Relaxed structures: Fm-3m CaS(100) on Fm-3m NiO(100)

2 cells of CaS(100) on 2 of NiO(100), with [010] along [01-1]; the film is strained by +3.3% and +3.1% in the plane and −1.0% along its normal. The learned potential PET-MAD placed the film on the substrate, for up to three pairs of terminations. DFT then relaxed up to 6 Å on each side of the interface, with the rest of the substrate held and the rest of the film rigid, and the same atoms of each slab alone.

The interface (14 Ca, 36 Ni, 36 O and 14 S atoms), relaxed in r2SCAN+rVV10:
100
Lattice="0 5.8625 0 -5.8727 0 0 0 0 50.4" pbc="T T F"
O -4.407 1.442 6.831
O -1.47 1.442 6.831
Ni -2.939 2.907 6.846
Ni -0.003 2.907 6.846
O -4.407 4.373 6.831
O -1.471 4.373 6.831
Ni -2.939 5.839 6.843
Ni -0.003 5.839 6.843
Ni -4.407 1.441 8.942
Ni -1.471 1.441 8.942
Ni -4.407 4.372 8.942
Ni -1.471 4.372 8.942
O -2.939 2.906 8.963
O -0.003 2.906 8.963
O -2.938 5.838 8.96
O -0.002 5.838 8.96
Ni -2.937 2.906 11.045
Ni -0.001 2.906 11.045
Ni -2.938 5.838 11.044
Ni -0.001 5.838 11.044
O -4.405 1.441 11.063
O -1.469 1.441 11.063
O -4.406 4.372 11.063
O -1.469 4.372 11.063
Ni -4.404 1.44 13.154
Ni -1.468 1.44 13.154
O -2.936 2.906 13.154
O 0 2.906 13.154
Ni -4.404 4.371 13.154
Ni -1.468 4.371 13.154
O -2.936 5.837 13.154
O 0 5.837 13.154
O -4.404 1.445 15.229
O -1.468 1.445 15.229
Ni -2.936 2.911 15.229
Ni 0 2.911 15.229
O -4.404 4.376 15.229
O -1.468 4.376 15.229
Ni -2.936 5.842 15.229
Ni 0 5.842 15.229
Ni -4.404 1.45 17.303
Ni -1.468 1.45 17.303
O -2.936 2.916 17.303
O 0 2.916 17.303
Ni -4.404 4.382 17.303
Ni -1.468 4.382 17.303
O -2.936 5.847 17.303
O 0 5.847 17.303
O -4.403 1.454 19.386
O -1.466 1.454 19.386
Ni -5.871 2.92 19.403
Ni -2.935 2.92 19.374
O -4.403 4.386 19.386
O -1.467 4.385 19.386
Ni -5.871 5.851 19.374
Ni -2.935 5.851 19.403
O -2.933 2.92 21.43
O -5.869 5.851 21.43
Ni -4.401 1.464 21.481
Ni -1.466 1.462 21.481
O -5.871 2.927 21.493
Ni -4.402 4.393 21.481
Ni -1.465 4.395 21.481
O -2.934 5.859 21.493
Ni -5.864 0.026 23.409
Ni -2.927 2.957 23.409
O -4.396 1.475 23.538
O -1.467 1.467 23.537
O -4.404 4.399 23.537
O -1.46 4.406 23.538
Ni -2.936 0 23.725
Ni 0.001 2.931 23.725
S -0.055 2.858 26.323
S -2.992 5.789 26.323
Ca -3.008 2.836 26.372
Ca -0.071 5.767 26.372
S -2.994 2.855 29.147
Ca -0.058 2.855 29.133
Ca -2.994 5.786 29.133
S -0.058 5.786 29.147
Ca -2.994 2.855 31.951
S -0.057 2.855 31.951
S -2.994 5.786 31.951
Ca -0.057 5.786 31.951
S -2.994 2.855 34.765
Ca -0.057 2.855 34.765
Ca -2.994 5.786 34.765
S -0.057 5.786 34.765
Ca -2.994 2.855 37.578
S -0.057 2.855 37.578
S -2.994 5.786 37.578
Ca -0.057 5.786 37.578
S -2.994 2.856 40.377
Ca -0.054 2.855 40.408
Ca -2.991 5.786 40.408
S -0.058 5.787 40.377
Ca -2.99 2.853 43.129
Ca -0.054 5.785 43.129
S -0.055 2.856 43.216
S -2.992 5.787 43.216

The strained slab of Fm-3m CaS(100) alone (14 Ca and 14 S atoms), relaxed in r2SCAN+rVV10:
28
Lattice="0 5.8625 0 -5.8727 0 0 0 0 30.24" pbc="T T F"
S -0.054 2.856 6.668
S -2.99 5.787 6.668
Ca -2.987 2.851 6.755
Ca -0.052 5.78 6.756
S -2.992 2.855 9.508
Ca -0.053 2.854 9.477
Ca -2.991 5.786 9.477
S -0.054 5.787 9.508
Ca -2.991 2.855 12.307
S -0.055 2.855 12.307
S -2.991 5.786 12.307
Ca -0.055 5.786 12.307
S -2.991 2.855 15.12
Ca -0.055 2.855 15.12
Ca -2.991 5.786 15.12
S -0.055 5.786 15.12
Ca -2.991 2.855 17.934
S -0.055 2.855 17.934
S -2.991 5.786 17.934
Ca -0.055 5.786 17.934
S -2.992 2.855 20.732
S -0.055 5.787 20.732
Ca -0.052 2.855 20.764
Ca -2.988 5.786 20.764
Ca -2.988 2.853 23.485
Ca -0.052 5.784 23.485
S -0.053 2.855 23.572
S -2.989 5.787 23.572
